Relaxed structures from a DFT study of interstitial Ti in B4C (Cm)

They can include metastable forms and reference structures, such as a clean host or a free molecule. Learned potentials proposed many of the starting structures, and made any amorphous part.

A periodic cell (B252C63Ti), relaxed in r2SCAN:
316
Lattice="1.4589 0 13.2618 -10.6971 -8.391 -4.4211 10.6971 -8.391 4.4211" pbc="T T T"
B -8.325 -9.311 -3.059
B -8.32 -7.506 -3.067
B -5.374 -9.77 -2.154
B -5.379 -7.016 -2.147
B -4.5 -11.194 -1.637
B -8.885 -8.408 -1.62
B -4.499 -5.594 -1.632
B -6.294 -11.188 -1.527
B -6.3 -5.594 -1.514
C -5.247 -8.397 -1.329
B -6.588 -8.371 -0.856
B -2.208 -5.597 -0.867
B -2.21 -11.191 -0.846
C -3.553 -11.197 -0.349
C -7.922 -8.378 -0.337
C -3.541 -5.597 -0.345
C -2.639 -13.991 -0.029
B -4.377 -8.396 -0.009
C -2.651 -8.413 -0.041
C -2.646 -2.797 -0.025
B 0 -0.01 0.015
B 0.923 -7.059 0.406
B 0.872 -15.355 0.534
B -3.494 -12.554 0.516
B 0.875 -12.628 0.528
B -3.508 -9.838 0.514
B 0.864 -9.757 0.526
B -7.861 -9.715 0.533
B -7.876 -7.018 0.527
B -3.495 -6.963 0.515
B -3.503 -4.235 0.523
B 0.857 -4.17 0.473
B 0.866 -1.45 0.543
B 2.422 -6.53 1.246
B -1.993 -14.893 1.342
B -1.988 -13.092 1.337
B 2.377 -12.077 1.35
B -6.354 -10.268 1.345
B -1.998 -9.317 1.335
B -1.985 -7.534 1.306
B -0.544 -6.581 1.267
B -6.363 -6.487 1.34
B 2.406 -4.702 1.261
B -1.996 -3.7 1.348
B -2 -1.899 1.348
B -0.572 -15.884 1.441
B -0.57 -12.102 1.429
B -0.578 -10.289 1.43
B 2.361 -10.269 1.358
B -4.94 -9.294 1.424
B -4.94 -7.479 1.425
B -0.575 -4.72 1.363
B -0.577 -0.92 1.448
B 1.043 -7.1 2.132
B 0.989 -4.178 2.178
B 0.941 -15.371 2.283
B -3.423 -12.568 2.265
B 0.942 -12.607 2.276
B 5.317 -12.564 2.274
B -3.434 -9.824 2.264
B 5.316 -9.814 2.268
B -7.775 -9.729 2.287
B 0.894 -9.736 2.304
B -7.797 -7.002 2.275
B -3.412 -6.976 2.264
B 5.323 -6.971 2.26
B -3.432 -4.221 2.274
B 5.32 -4.223 2.264
B 0.922 -1.458 2.307
B 1.882 -5.645 2.644
B -0.064 -5.847 2.688
B -2.553 -13.989 2.784
B 1.804 -11.172 2.792
B -2.553 -8.42 2.792
B 6.193 -8.392 2.787
B -2.583 -2.781 2.806
B 0.01 -11.183 2.906
B -4.349 -8.39 2.894
B 4.392 -8.387 2.889
C 1.078 -13.988 3.1
C -3.292 -11.201 3.09
C 5.442 -11.188 3.095
C -7.664 -8.369 3.109
C 0.952 -8.348 3.095
C -3.267 -5.602 3.098
C 5.455 -5.598 3.093
C 1.001 -2.848 3.136
B 4.108 -5.578 3.539
B -0.266 -13.982 3.571
B -4.619 -11.178 3.588
B 4.098 -11.184 3.574
B -9.011 -8.363 3.583
B 8.484 -8.392 3.581
B -4.606 -5.599 3.588
B -0.412 -7.905 3.67
B -0.394 -3.106 3.708
C -1.605 -13.986 4.073
C -5.956 -11.171 4.094
C 2.759 -11.179 4.079
C -1.694 -8.519 4.121
C 7.141 -8.393 4.075
C -0.67 -6.3 4.094
C -5.959 -5.593 4.072
C 2.767 -5.587 4.058
C -1.72 -2.679 4.119
Ti 0.749 -4.774 4.334
B 1.945 -13.98 4.421
C 3.677 -13.979 4.396
B -2.44 -11.226 4.427
C -0.702 -11.208 4.399
B 6.316 -11.19 4.414
B -6.797 -8.379 4.429
C -5.065 -8.386 4.398
B 1.879 -8.372 4.389
C 3.653 -8.382 4.373
B -2.289 -5.625 4.362
B 6.326 -5.598 4.415
C 3.689 -2.776 4.399
B 1.961 -2.749 4.434
B -1.558 -12.64 4.946
B 2.814 -12.54 4.943
B -1.572 -9.82 4.929
B 2.792 -9.808 4.924
B 7.19 -9.754 4.939
B 2.815 -6.971 4.933
B 7.194 -7.035 4.94
B -5.927 -6.947 4.949
B -5.925 -9.813 4.953
B -1.723 -7.201 4.968
B 2.886 -4.189 4.976
B -1.494 -4.023 4.969
B 4.313 -9.284 5.745
B -0.053 -6.453 5.724
B -0.047 -15.863 5.769
B 4.327 -13.079 5.758
B -0.05 -12.097 5.765
B 5.747 -12.098 5.845
B -0.059 -10.299 5.759
B 5.737 -10.277 5.839
B -4.415 -9.29 5.769
B 1.353 -9.293 5.84
B -4.424 -7.479 5.775
B 4.323 -7.486 5.754
B 5.749 -6.503 5.844
B -2.954 -4.668 5.799
B 5.766 -4.688 5.848
B 4.365 -3.682 5.783
B -0.054 -0.877 5.768
B 1.38 -14.886 5.858
B 1.376 -13.075 5.856
B -3.002 -12.12 5.859
B -3.007 -10.31 5.859
B -7.373 -9.292 5.858
B -7.373 -7.478 5.86
B 1.363 -7.471 5.867
B -3.019 -6.473 5.87
B 1.398 -1.829 5.875
B 1.429 -3.6 6.013
B -0.118 -4.525 6.067
B -1.484 -12.621 6.696
B 2.895 -12.556 6.691
B -5.857 -9.808 6.696
B -1.492 -9.784 6.686
B 2.881 -9.805 6.676
B 7.253 -9.762 6.686
B -5.861 -6.966 6.701
B -1.479 -7.021 6.688
B 2.888 -6.96 6.685
B 7.264 -7.018 6.689
B 2.941 -4.192 6.735
B -1.577 -4.125 6.788
B 3.78 -13.976 7.209
B -0.613 -11.198 7.208
B -4.983 -8.388 7.215
B 3.759 -8.386 7.199
B 3.81 -2.768 7.229
B 1.979 -13.978 7.329
B -2.408 -11.2 7.324
B 6.328 -11.188 7.308
B -6.781 -8.392 7.334
B 1.962 -8.39 7.314
B 10.712 -8.405 7.338
B -2.435 -5.6 7.341
B -0.671 -5.563 7.279
B 6.349 -5.595 7.315
B 2.021 -2.744 7.379
C -1.343 -13.982 7.532
C -5.73 -11.19 7.513
C 3.018 -11.177 7.508
C -1.361 -8.401 7.512
C 7.395 -8.386 7.519
C -5.736 -5.589 7.518
C 3.011 -5.581 7.518
C -1.376 -2.725 7.568
B 1.674 -11.191 7.983
B -2.702 -8.391 7.989
B 6.052 -8.395 7.987
B 1.666 -5.611 8.003
C 0.338 -11.199 8.496
C -4.038 -8.391 8.507
C 4.71 -8.391 8.487
C 0.33 -5.604 8.519
B -0.477 -13.986 8.847
C 1.255 -13.983 8.822
B -4.857 -11.189 8.832
C -3.127 -11.194 8.813
B 3.889 -11.187 8.831
C 5.62 -11.184 8.803
C -7.505 -8.401 8.829
B -0.495 -8.405 8.83
C 1.241 -8.399 8.803
B 8.257 -8.357 8.849
C 9.999 -8.371 8.827
B -4.88 -5.597 8.849
C -3.157 -5.603 8.821
B 3.893 -5.591 8.834
C 5.625 -5.59 8.803
C 1.26 -2.775 8.834
B -0.482 -2.773 8.854
B 4.766 -7.031 9.348
B 0.396 -15.418 9.372
B -3.983 -12.629 9.353
B 0.393 -12.551 9.368
B 4.769 -12.623 9.354
B -3.99 -9.754 9.361
B 0.383 -9.838 9.351
B 4.764 -9.752 9.354
B 9.124 -9.767 9.362
B -4.002 -7.033 9.37
B 0.38 -6.973 9.361
B 9.142 -6.938 9.367
B -4.004 -4.162 9.369
B 0.391 -4.222 9.361
B 4.771 -4.153 9.357
B 0.392 -1.344 9.377
B 6.29 -12.085 10.149
B 1.903 -14.884 10.192
B 1.902 -13.085 10.189
B -2.477 -12.096 10.181
B -2.481 -10.296 10.178
B 6.28 -10.278 10.175
B 1.893 -9.301 10.164
B 1.893 -7.501 10.169
B -2.486 -6.496 10.181
B 6.272 -6.489 10.172
B -2.487 -4.692 10.182
B 6.274 -4.698 10.177
B 1.901 -3.688 10.184
B 1.899 -1.884 10.196
B -1.049 -14.897 10.277
B -1.051 -13.081 10.276
B 3.325 -12.097 10.267
B -5.435 -10.286 10.27
B 3.32 -10.282 10.263
B -1.059 -9.312 10.263
B 7.691 -9.264 10.284
B -1.066 -7.496 10.263
B 7.696 -7.456 10.278
B -5.444 -6.508 10.283
B 3.321 -6.506 10.255
B 3.324 -4.68 10.258
B -1.057 -3.698 10.269
B -1.053 -1.879 10.286
B 0.467 -15.409 11.121
B 0.464 -12.565 11.117
B 4.849 -12.612 11.101
B 0.458 -9.825 11.099
B 4.843 -9.769 11.101
B 9.206 -9.78 11.117
B 0.452 -6.985 11.094
B 4.842 -7.019 11.094
B 9.213 -6.951 11.118
B 0.459 -4.214 11.098
B 4.843 -4.169 11.1
B 0.461 -1.369 11.126
B 1.341 -13.987 11.638
B 5.718 -11.193 11.617
B 1.331 -8.408 11.604
B 10.087 -8.372 11.636
B 5.714 -5.595 11.616
B 1.335 -2.793 11.63
B -0.457 -13.988 11.745
B 3.919 -11.191 11.74
B -0.466 -8.405 11.732
B 8.292 -8.371 11.746
B 3.928 -5.59 11.704
B -0.46 -2.796 11.748
C 0.591 -11.191 11.937
C 4.99 -8.389 11.922
C 0.586 -5.599 11.889
B 3.62 -13.984 12.42
B 7.982 -11.173 12.441
B 3.641 -8.441 12.366
B 8.005 -5.592 12.403
B 3.623 -2.787 12.405
C 2.285 -13.994 12.932
C 6.638 -11.197 12.925
C 2.301 -8.435 12.862
C 11.042 -8.383 12.925
C 6.664 -5.596 12.906
C 2.283 -2.796 12.914
C 3.193 -11.192 13.24
B 5.853 -8.397 13.244
C 7.579 -8.391 13.234
B 1.477 -5.616 13.178
C 3.22 -5.601 13.168
B 1.461 -11.194 13.261
B 6.704 -9.834 13.783
B 6.726 -6.958 13.77
B 8.217 -9.292 14.604
B 8.224 -7.492 14.604
B 5.254 -13.076 14.703
B 5.26 -9.298 14.684
B 5.29 -7.49 14.659
B 5.272 -3.709 14.673
C 11.289 -8.39 16.375

A periodic cell (B96C24Ti, charge -1, net moment 1 μB), relaxed in r2SCAN with forces of up to 0.22 eV/Å left:
121
Lattice="-4.8622 0 8.8409 -8.7521 -5.594 -0.0004 8.7521 -5.594 0.0004" pbc="T T T"
B -4.369 -8.378 0.006
B 4.379 -8.372 0.008
B -0.114 -5.577 -0.001
B 0.921 -9.732 0.455
B 0.83 -7.001 0.541
B -3.516 -6.915 0.549
B 5.235 -6.931 0.536
B 0.849 -4.151 0.518
B 5.264 -4.212 0.537
B 0.864 -1.42 0.499
B -3.502 -4.211 0.564
B -0.54 -10.218 1.317
B -6.357 -6.481 1.321
B -6.325 -4.685 1.281
B 2.374 -4.698 1.345
B -1.983 -9.252 1.353
B -4.951 -7.487 1.433
B -2.01 -7.464 1.372
B 3.785 -7.457 1.44
B 2.34 -6.488 1.375
B -4.939 -3.674 1.433
B -2.023 -3.653 1.352
B 3.807 -3.702 1.436
B -2.015 -1.861 1.354
B -0.579 -0.858 1.399
B -0.607 -6.476 1.469
B -0.603 -4.64 1.463
B 1.045 -9.692 2.167
B -7.785 -6.99 2.223
B -3.423 -9.801 2.284
B -3.449 -6.958 2.289
B 0.897 -7.042 2.316
B 5.298 -6.939 2.286
B -3.455 -4.192 2.291
B 0.938 -4.156 2.288
B -6.906 -5.551 2.736
B -8.713 -5.392 2.735
B -2.554 -8.363 2.822
B 1.807 -5.597 2.814
B -2.598 -2.789 2.791
B -4.359 -8.392 2.9
B -4.382 -2.772 2.915
B 0.009 -5.614 2.954
C 0.977 -8.42 3.103
C -3.319 -5.575 3.117
C 5.472 -5.576 3.106
C 1.063 -2.741 3.105
B -0.359 -3.201 3.258
B -4.662 -5.574 3.588
B -0.356 -8.913 3.713
B 4.155 -5.588 3.666
C -1.602 -2.904 4.031
C -1.671 -8.303 4.138
C -6.008 -5.586 4.083
C 2.774 -5.592 4.089
C -9.333 -4.896 4.13
B -11.021 -5.612 4.345
C -5.074 -8.387 4.391
B 1.893 -8.394 4.404
Ti -8.779 -6.866 4.4
B -2.456 -5.59 4.448
C -0.707 -5.602 4.434
C -5.111 -2.792 4.397
B 1.943 -2.803 4.437
B -1.563 -6.999 4.947
B 2.787 -6.962 4.946
B -1.737 -9.631 4.971
B -5.891 -6.956 4.966
B -5.953 -4.216 4.954
B -1.574 -4.195 4.963
B 2.811 -4.244 4.955
B -1.887 -1.601 4.973
B -8.712 -4.731 5.691
B -3.021 -10.334 5.839
B -4.413 -9.325 5.756
B -4.375 -7.521 5.753
B -0.061 -6.487 5.786
B -0.063 -4.689 5.797
B -4.455 -3.708 5.782
B -4.475 -1.91 5.78
B 1.352 -7.475 5.856
B -2.992 -6.496 5.87
B -3.02 -4.681 5.877
B -7.388 -3.672 5.875
B 1.382 -3.713 5.886
B -3.077 -0.955 5.89
B -7.252 -7.512 5.998
B -8.378 -6.334 6.324
B -10.097 -7.037 6.63
B -1.466 -9.777 6.677
B -5.733 -6.97 6.709
B -1.487 -7.008 6.708
B 2.857 -6.984 6.694
B -5.885 -4.244 6.708
B -1.501 -4.166 6.717
B 2.908 -4.236 6.698
B -4.93 -8.408 7.203
B -0.626 -5.584 7.236
B -5.014 -2.811 7.221
B -11.182 -5.625 7.298
B -2.429 -5.584 7.349
B -6.799 -2.801 7.336
B -6.71 -8.427 7.368
B -9.45 -5.576 7.386
C -1.329 -8.394 7.516
C -5.842 -5.623 7.522
C 3.016 -5.61 7.5
C -1.34 -2.792 7.523
B -7.381 -5.763 7.619
B -2.702 -2.726 7.947
B -2.669 -8.38 7.968
B 1.675 -5.595 7.988
C -4.001 -8.351 8.49
C 0.343 -5.573 8.512
C -4.039 -2.788 8.498
C -8.474 -5.529 8.627
B -4.852 -11.175 8.794
C -7.49 -8.359 8.835
C -11.875 -5.592 8.772
C -3.182 -5.571 8.831
C -7.514 -2.781 8.828

A periodic cell (B96C24Ti, charge +3, net moment 1 μB), relaxed in r2SCAN with forces of up to 0.25 eV/Å left:
121
Lattice="-4.8622 0 8.8409 -8.7521 -5.594 -0.0004 8.7521 -5.594 0.0004" pbc="T T T"
B 4.365 -8.386 0
B -0.005 -5.581 0.01
B -0.007 -0.007 0.012
B 0.853 -9.75 0.536
B 0.857 -7.024 0.535
B 5.23 -6.951 0.521
B -3.515 -6.941 0.508
B -3.52 -4.225 0.521
B 0.869 -4.151 0.533
B 5.241 -4.236 0.507
B 0.869 -1.434 0.533
B -2.004 -9.291 1.332
B -2.003 -7.484 1.328
B -6.38 -6.493 1.348
B -6.384 -4.694 1.35
B 2.373 -4.687 1.345
B -2.021 -3.694 1.34
B -2.022 -1.896 1.337
B -0.585 -10.275 1.437
B -4.963 -7.476 1.418
B 3.786 -7.475 1.431
B -0.584 -6.496 1.438
B 2.368 -6.488 1.351
B -0.587 -4.667 1.446
B -4.966 -3.703 1.432
B 3.79 -3.701 1.42
B -0.587 -0.918 1.453
B -3.444 -6.966 2.249
B 5.31 -4.212 2.25
B 0.938 -9.753 2.276
B 0.939 -7.018 2.276
B 5.297 -6.955 2.267
B -3.455 -4.222 2.265
B 0.928 -4.172 2.292
B 0.928 -1.413 2.295
B -2.567 -8.385 2.768
B -6.948 -5.585 2.806
B 1.806 -5.591 2.804
B -2.615 -2.792 2.776
B -4.35 -8.385 2.882
B -8.741 -5.559 2.906
B 0.012 -5.618 2.903
B -4.384 -2.793 2.904
C 1.072 -8.386 3.103
C -3.315 -5.602 3.074
C 5.439 -5.576 3.076
C 1.105 -2.794 3.148
B -0.317 -2.773 3.241
B -0.28 -8.386 3.543
B -4.66 -5.566 3.536
B 4.093 -5.61 3.535
C -1.605 -2.785 4.012
C -1.623 -8.386 4.054
C -5.983 -5.578 4.081
C 2.769 -5.598 4.079
B -2.48 -11.128 4.402
B -6.756 -8.388 4.424
C -5.039 -8.385 4.39
B 1.942 -8.386 4.418
C -0.725 -5.662 4.366
B -2.481 -5.642 4.398
C -9.475 -5.511 4.371
C -5.086 -2.79 4.395
B -1.576 -9.712 4.926
B -1.574 -7.057 4.922
B 2.814 -6.951 4.948
B -5.853 -6.932 4.929
B -5.936 -4.225 4.947
B -1.626 -4.239 4.856
B 2.901 -4.247 4.93
B -1.625 -1.344 4.86
B -8.787 -6.308 5.738
B -0.034 -4.871 5.729
Ti -0.263 -2.793 5.68
B -2.999 -10.241 5.849
B -4.39 -9.274 5.764
B -4.389 -7.5 5.763
B -0.062 -6.568 5.774
B -2.999 -6.527 5.849
B -3.038 -4.714 5.836
B -8.814 -4.609 5.772
B -4.431 -3.692 5.762
B -4.431 -1.891 5.76
B -3.038 -0.865 5.841
B 1.384 -7.489 5.857
B -7.229 -7.354 5.866
B 1.526 -3.823 5.866
B -7.368 -3.685 5.859
B -5.792 -9.833 6.708
B -1.51 -9.727 6.701
B -1.509 -7.041 6.697
B 2.892 -6.963 6.7
B -10.293 -6.932 6.708
B -5.794 -6.941 6.71
B -5.859 -4.213 6.699
B -1.545 -4.24 6.706
B -4.958 -8.386 7.223
B -0.626 -5.647 7.225
B -9.378 -5.526 7.227
B -4.982 -2.791 7.214
B -6.754 -8.386 7.345
B -11.192 -5.557 7.332
B -2.441 -5.619 7.329
B -6.782 -2.791 7.333
C -1.379 -8.384 7.535
C -5.728 -5.581 7.531
C 3.026 -5.596 7.532
C -1.36 -2.79 7.488
B -2.712 -8.384 8.034
B -7.071 -5.559 8.018
B 1.68 -5.618 8.014
B -2.716 -2.793 7.98
C -4.052 -8.386 8.524
C -8.423 -5.578 8.492
C 0.328 -5.597 8.49
C -4.037 -2.791 8.515
B -9.238 -8.386 8.838
C -7.506 -8.385 8.807
C -11.9 -5.589 8.827
C -3.147 -5.588 8.824
C -7.518 -2.791 8.814

A periodic cell (B252C63Ti, charge +3, net moment 1 μB), relaxed in r2SCAN with forces of up to 0.19 eV/Å left:
316
Lattice="1.4589 0 13.2618 -10.6971 -8.391 -4.4211 10.6971 -8.391 4.4211" pbc="T T T"
B -8.313 -9.3 -3.072
B -8.314 -7.498 -3.075
B -5.364 -9.765 -2.15
B -5.369 -7.017 -2.151
B -4.484 -11.188 -1.635
B -8.879 -8.387 -1.62
B -4.495 -5.596 -1.636
B -6.271 -11.188 -1.526
B -6.292 -5.594 -1.52
C -5.225 -8.393 -1.328
B -2.2 -11.188 -0.85
B -6.569 -8.361 -0.872
B -2.212 -5.606 -0.854
C -3.539 -11.188 -0.346
C -7.907 -8.38 -0.348
C -3.549 -5.597 -0.346
C -2.632 -13.984 -0.028
B -4.362 -8.393 -0.006
C -2.632 -8.391 -0.029
C -2.646 -2.797 -0.037
B 0.872 -15.349 0.521
B 0.879 -12.625 0.522
B -3.484 -12.547 0.516
B -3.484 -9.829 0.516
B 0.879 -9.751 0.522
B -7.778 -9.733 0.506
B -7.871 -7.021 0.523
B -3.497 -6.958 0.517
B 0.873 -7.028 0.521
B -3.51 -4.238 0.51
B 0.872 -4.154 0.526
B 0.872 -1.44 0.526
B -1.989 -14.883 1.34
B -1.981 -13.084 1.338
B 2.389 -12.088 1.341
B -6.305 -10.292 1.342
B 2.388 -10.288 1.342
B -1.981 -9.292 1.338
B -1.989 -7.492 1.34
B -6.362 -6.494 1.343
B 2.384 -6.487 1.346
B 2.384 -4.684 1.349
B -2.01 -3.699 1.332
B -2.011 -1.896 1.332
B -0.571 -15.871 1.432
B -0.563 -12.096 1.429
B -0.563 -10.28 1.43
B -4.914 -9.299 1.428
B -4.941 -7.488 1.427
B -0.57 -6.506 1.431
B -0.578 -4.676 1.443
B -0.578 -0.919 1.443
B 0.953 -15.349 2.267
B -3.415 -12.559 2.267
B 0.952 -12.607 2.27
B 5.327 -12.564 2.267
B -3.415 -9.817 2.267
B 0.952 -9.768 2.27
B 5.327 -9.812 2.267
B -7.72 -9.742 2.285
B -7.801 -7.008 2.273
B -3.43 -6.98 2.262
B 0.953 -7.026 2.267
B 5.327 -6.968 2.27
B -3.445 -4.229 2.26
B 0.934 -4.18 2.29
B 5.334 -4.22 2.27
B 0.934 -1.414 2.29
B -2.549 -13.977 2.782
B 1.827 -11.188 2.789
B -2.549 -8.399 2.782
B 6.202 -8.389 2.785
B 1.819 -5.598 2.8
B -2.602 -2.797 2.766
B 0.029 -11.188 2.904
B -4.344 -8.397 2.902
B 4.405 -8.391 2.901
B 0.022 -5.629 2.897
C 1.083 -13.983 3.096
C -3.286 -11.188 3.092
C 5.456 -11.188 3.085
C -7.663 -8.384 3.106
C 1.083 -8.392 3.096
C -3.318 -5.604 3.08
C 5.471 -5.592 3.094
C 1.117 -2.798 3.148
B -0.302 -2.786 3.251
B 4.127 -5.623 3.549
B -0.264 -13.944 3.557
B -4.618 -11.188 3.588
B 4.111 -11.187 3.562
B -0.264 -8.43 3.557
B 8.485 -8.378 3.567
B -9.002 -8.348 3.603
B -4.664 -5.607 3.554
C -1.591 -2.794 4.013
C -1.602 -13.958 4.07
C -5.962 -11.188 4.09
C 2.777 -11.188 4.077
C -1.603 -8.417 4.07
C 7.148 -8.388 4.075
C -5.989 -5.596 4.085
C 2.79 -5.605 4.074
B 1.952 -13.976 4.415
C 3.684 -13.983 4.394
B -2.428 -11.188 4.42
C -0.693 -11.188 4.398
B 6.317 -11.188 4.408
B -6.795 -8.39 4.428
C -5.069 -8.396 4.397
B 1.952 -8.399 4.415
C 3.684 -8.393 4.394
B -2.477 -5.653 4.401
C -0.718 -5.673 4.366
B 6.335 -5.592 4.415
B 2.014 -2.797 4.424
C 3.737 -2.797 4.397
B -1.556 -12.612 4.945
B 2.824 -12.543 4.942
B -5.928 -9.828 4.95
B -1.556 -9.763 4.945
B 2.824 -9.833 4.942
B 7.186 -9.747 4.931
B -1.573 -7.08 4.926
B -5.933 -6.955 4.949
B 2.826 -6.964 4.944
B 7.2 -7.027 4.939
B 2.919 -4.252 4.927
B -1.617 -4.246 4.861
B -0.027 -4.879 5.728
Ti -0.262 -2.797 5.68
B -0.027 -0.715 5.73
B -0.058 -15.796 5.77
B 4.328 -13.084 5.76
B -0.046 -12.086 5.767
B 5.744 -12.099 5.842
B -0.046 -10.289 5.767
B 5.744 -10.277 5.842
B -4.424 -9.299 5.769
B 4.329 -9.291 5.76
B -4.435 -7.508 5.766
B 4.335 -7.491 5.764
B -0.058 -6.58 5.769
B -3.014 -6.547 5.847
B 5.756 -6.497 5.848
B -3.033 -4.726 5.838
B 5.782 -4.686 5.849
B 4.392 -3.693 5.763
B 1.388 -14.867 5.852
B 1.381 -13.065 5.851
B -3.001 -12.094 5.853
B -3.001 -10.282 5.854
B -7.374 -9.303 5.852
B 1.381 -9.311 5.851
B -7.377 -7.486 5.855
B 1.387 -7.508 5.853
B 1.541 -3.829 5.862
B 1.541 -1.765 5.862
B -1.486 -12.602 6.694
B 2.897 -12.557 6.693
B -5.863 -9.818 6.698
B -1.486 -9.773 6.694
B 2.898 -9.819 6.692
B 7.252 -9.756 6.681
B -1.505 -7.063 6.699
B -5.862 -6.972 6.697
B 2.896 -6.976 6.694
B 7.267 -7.005 6.683
B -1.537 -4.254 6.708
B 2.977 -4.243 6.706
B 3.768 -13.981 7.21
B -0.608 -11.188 7.214
B -4.991 -8.398 7.216
B 3.768 -8.395 7.21
B -0.617 -5.661 7.222
B 3.82 -2.797 7.218
B 1.974 -13.976 7.327
B -2.408 -11.188 7.322
B 6.322 -11.188 7.314
B -6.785 -8.398 7.325
B 1.974 -8.4 7.327
B 10.719 -8.356 7.32
B -2.434 -5.638 7.327
B 6.353 -5.588 7.323
B 2.017 -2.797 7.342
C -1.364 -13.964 7.532
C -5.735 -11.188 7.527
C 3.024 -11.188 7.52
C -1.365 -8.411 7.531
C 7.379 -8.38 7.502
C -5.73 -5.595 7.515
C 3.034 -5.601 7.527
C -1.352 -2.796 7.492
B 1.679 -11.188 7.996
B -2.706 -8.427 8.016
B 6.033 -8.378 7.976
B 1.695 -5.636 8.023
C 0.341 -11.188 8.502
C -4.047 -8.396 8.505
C 4.709 -8.389 8.506
C 0.341 -5.607 8.489
B -0.482 -13.976 8.844
C 1.251 -13.979 8.816
B -4.863 -11.188 8.845
C -3.129 -11.188 8.814
B 3.888 -11.188 8.841
C 5.619 -11.188 8.809
C -7.508 -8.401 8.819
B -0.482 -8.4 8.844
C 1.251 -8.397 8.816
B 8.22 -8.331 8.823
C 9.979 -8.31 8.789
B -4.869 -5.599 8.839
C -3.137 -5.606 8.816
B 3.903 -5.595 8.849
C 5.628 -5.588 8.818
B -0.468 -2.797 8.841
C 1.264 -2.797 8.811
B 9.079 -9.738 9.284
B 9.124 -6.904 9.348
B 0.392 -15.409 9.368
B -3.989 -12.622 9.367
B 4.761 -12.625 9.362
B 0.393 -12.544 9.367
B -3.989 -9.754 9.367
B 0.393 -9.832 9.367
B 4.761 -9.751 9.362
B -3.992 -7.038 9.364
B 0.391 -6.967 9.368
B 4.764 -7.03 9.37
B -3.989 -4.166 9.362
B 0.392 -4.245 9.354
B 4.769 -4.157 9.371
B 0.392 -1.349 9.354
B 1.901 -14.885 10.185
B 1.902 -13.084 10.186
B -2.473 -12.088 10.18
B 6.27 -12.089 10.175
B -2.473 -10.287 10.18
B 6.27 -10.286 10.175
B 1.903 -9.291 10.185
B 1.901 -7.49 10.185
B -2.475 -6.5 10.181
B 6.263 -6.476 10.187
B -2.478 -4.7 10.176
B 6.273 -4.685 10.191
B 1.9 -3.7 10.18
B 1.899 -1.893 10.18
B -1.053 -14.89 10.273
B -1.051 -13.074 10.275
B 3.323 -12.097 10.275
B -5.428 -10.281 10.281
B 3.323 -10.279 10.275
B -1.05 -9.303 10.275
B 7.665 -9.258 10.26
B -1.053 -7.486 10.273
B 7.683 -7.437 10.268
B -5.432 -6.508 10.274
B 3.32 -6.5 10.275
B 3.322 -4.683 10.274
B -1.058 -3.709 10.257
B -1.058 -1.885 10.257
B 0.464 -15.407 11.115
B 0.468 -12.561 11.115
B 4.841 -12.612 11.113
B 0.468 -9.815 11.115
B 4.841 -9.763 11.113
B 9.161 -9.73 11.129
B 0.463 -6.969 11.115
B 4.835 -7.012 11.118
B 9.192 -6.921 11.121
B 0.461 -4.221 11.105
B 4.833 -4.166 11.119
B 0.461 -1.372 11.105
B 1.341 -13.986 11.632
B 5.718 -11.188 11.624
B 1.341 -8.389 11.632
B 10.08 -8.323 11.644
B 5.706 -5.587 11.636
B 1.334 -2.797 11.627
B -0.455 -13.984 11.745
B 3.919 -11.188 11.745
B -0.455 -8.392 11.744
B 8.263 -8.347 11.748
B 3.912 -5.588 11.746
B -0.463 -2.797 11.732
C 0.602 -11.188 11.938
C 4.967 -8.389 11.936
C 0.592 -5.588 11.937
B 3.623 -13.983 12.413
B 7.989 -11.188 12.409
B 3.623 -8.392 12.413
B 7.991 -5.558 12.437
B 3.619 -2.797 12.42
C 2.287 -13.99 12.924
C 6.666 -11.188 12.922
C 2.288 -8.386 12.924
C 11.038 -8.378 12.911
C 6.65 -5.59 12.926
C 2.277 -2.797 12.925
C 3.2 -11.188 13.236
C 7.56 -8.379 13.237
C 3.19 -5.585 13.24
B 1.468 -11.188 13.258
B 5.828 -8.386 13.26
B 1.459 -5.588 13.259
B 1.459 -0.007 13.26
B 6.708 -9.82 13.783
B 6.706 -6.947 13.785
B 8.219 -9.285 14.597
B 8.221 -7.484 14.602
B 5.264 -13.079 14.693
B 5.265 -9.298 14.693
B 5.264 -7.478 14.695
B 5.27 -3.704 14.702
C 11.289 -8.397 16.358
